Relaxed structures: Im-3m Li(100) on Fm-3m LaBi(100)

9 cells of Li(100) on 5 of LaBi(100), with [010] along [01-3]; the film is strained by +0.6% and +0.6% in the plane and −0.8% along its normal. The learned potential PET-MAD placed the film on the substrate, for up to three pairs of terminations. DFT then relaxed up to 6 Å on each side of the interface, with the rest of the substrate held and the rest of the film rigid, and the same atoms of each slab alone.

The interface (Bi20La20Li63), relaxed in r2SCAN+rVV10:
103
Lattice="4.6882 9.3764 0 -9.3764 4.6882 0 0 0 35.84" pbc="T T F"
Bi -0.005 0.016 6.71
Bi -4.693 4.704 6.71
Bi -0.005 4.704 6.71
Bi -4.693 9.392 6.71
Bi -0.005 9.392 6.71
La -2.348 2.364 6.844
La -7.036 7.052 6.844
La -2.348 7.052 6.844
La 2.34 7.052 6.844
La -2.348 11.74 6.844
La -0.002 0.012 9.999
La -4.69 4.701 9.999
La -0.002 4.701 9.999
La -4.69 9.389 9.999
La -0.002 9.389 9.999
Bi -2.351 2.354 10.056
Bi -7.039 7.042 10.056
Bi -2.351 7.042 10.056
Bi 2.337 7.042 10.056
Bi -2.351 11.73 10.056
Bi -4.691 4.691 13.249
La -2.339 2.352 13.329
Bi -9.372 4.692 13.25
Bi 0 4.694 13.308
La -7.037 7.044 13.329
La -2.338 7.033 13.339
La 2.346 7.035 13.323
Bi -4.682 9.376 13.265
Bi 0.003 9.382 13.311
La -2.341 11.716 13.322
La -9.347 4.684 16.381
La -4.746 4.659 16.377
La -4.727 9.321 16.409
La 0.073 4.777 16.486
La 0.036 9.318 16.487
Bi 2.433 7.064 16.822
Bi -2.365 7.007 16.946
Bi -2.34 2.387 16.96
Bi -7.042 7.008 16.998
Bi -2.354 11.684 17.015
Li -0.075 2.405 18.795
Li -2.465 4.722 18.849
Li -2.342 9.367 18.797
Li -4.714 2.449 18.943
Li -4.617 6.838 18.881
Li 2.499 9.587 18.882
Li -4.716 11.492 18.883
Li -7.232 4.68 19.018
Li 1.723 6.779 19.515
Li -6.822 8.662 19.526
Li -1.172 7.007 19.811
Li -2.269 2.823 20.768
Li 0.413 9.528 20.785
Li -2.385 11.365 20.779
Li -5.12 4.816 20.924
Li 4.146 8.659 20.884
Li -3.944 8.521 20.967
Li -8.502 6.409 21.217
Li 0.124 4.587 21.702
Li -5.176 10.636 22.067
Li -2.875 5.784 22.202
Li -6.133 7.295 22.423
Li 1.503 7.352 22.384
Li -4.677 2.498 22.522
Li -1.585 8.781 22.485
Li -1.715 0.929 22.646
Li -7.667 4.1 22.598
Li 0.772 1.794 24.127
Li -2.354 3.357 24.127
Li -5.479 4.919 24.127
Li 2.334 4.919 24.127
Li -0.791 6.482 24.127
Li -3.916 8.045 24.127
Li 3.897 8.045 24.127
Li 0.772 9.608 24.127
Li -2.354 11.17 24.127
Li -1.573 1.014 25.798
Li -4.699 2.577 25.798
Li -7.824 4.14 25.798
Li -0.01 4.14 25.798
Li -3.136 5.702 25.798
Li -6.261 7.265 25.798
Li 1.552 7.265 25.798
Li -1.573 8.828 25.798
Li -4.699 10.39 25.798
Li 0.772 1.799 27.454
Li -2.353 3.362 27.454
Li -5.479 4.925 27.454
Li 2.335 4.925 27.454
Li -0.791 6.488 27.454
Li -3.916 8.05 27.454
Li 3.898 8.05 27.454
Li 0.772 9.613 27.454
Li -2.353 11.176 27.454
Li -1.573 1.018 29.289
Li -4.699 2.58 29.289
Li -7.824 4.143 29.289
Li -0.01 4.143 29.289
Li -3.136 5.706 29.289
Li -6.261 7.269 29.289
Li 1.552 7.269 29.289
Li -1.573 8.832 29.289
Li -4.699 10.394 29.289

The strained slab of Im-3m Li(100) alone (Li63), relaxed in r2SCAN+rVV10:
63
Lattice="4.6882 9.3764 0 -9.3764 4.6882 0 0 0 24" pbc="T T F"
Li -1.58 1.008 6.699
Li -4.71 2.569 6.705
Li -7.837 4.134 6.704
Li -0.021 4.135 6.705
Li -3.144 5.692 6.715
Li -6.274 7.256 6.702
Li 1.542 7.261 6.703
Li -1.583 8.817 6.712
Li -4.709 10.387 6.702
Li 0.759 1.789 8.582
Li -2.362 3.343 8.584
Li -5.495 4.912 8.584
Li 2.324 4.914 8.581
Li -0.796 6.474 8.586
Li -3.935 8.041 8.583
Li 3.884 8.041 8.58
Li 0.766 9.603 8.583
Li -2.367 11.166 8.582
Li -1.581 1.003 10.346
Li -4.71 2.568 10.341
Li -7.838 4.131 10.342
Li -0.02 4.13 10.343
Li -3.146 5.693 10.337
Li -6.274 7.256 10.342
Li 1.544 7.256 10.344
Li -1.585 8.819 10.337
Li -4.71 10.384 10.342
Li 0.76 1.785 11.991
Li -2.365 3.348 11.991
Li -5.491 4.911 11.991
Li 2.323 4.911 11.991
Li -0.803 6.474 11.991
Li -3.928 8.036 11.991
Li 3.885 8.036 11.991
Li 0.76 9.599 11.991
Li -2.365 11.162 11.991
Li -1.585 1.005 13.663
Li -4.71 2.568 13.663
Li -7.836 4.131 13.663
Li -0.022 4.131 13.663
Li -3.148 5.694 13.663
Li -6.273 7.256 13.663
Li 1.54 7.256 13.663
Li -1.585 8.819 13.663
Li -4.71 10.382 13.663
Li 0.76 1.791 15.319
Li -2.365 3.353 15.319
Li -5.49 4.916 15.319
Li 2.323 4.916 15.319
Li -0.802 6.479 15.319
Li -3.928 8.042 15.319
Li 3.886 8.042 15.319
Li 0.76 9.604 15.319
Li -2.365 11.167 15.319
Li -1.585 1.009 17.153
Li -4.71 2.572 17.153
Li -7.836 4.135 17.153
Li -0.022 4.135 17.153
Li -3.148 5.697 17.153
Li -6.273 7.26 17.153
Li 1.541 7.26 17.153
Li -1.585 8.823 17.153
Li -4.71 10.386 17.153
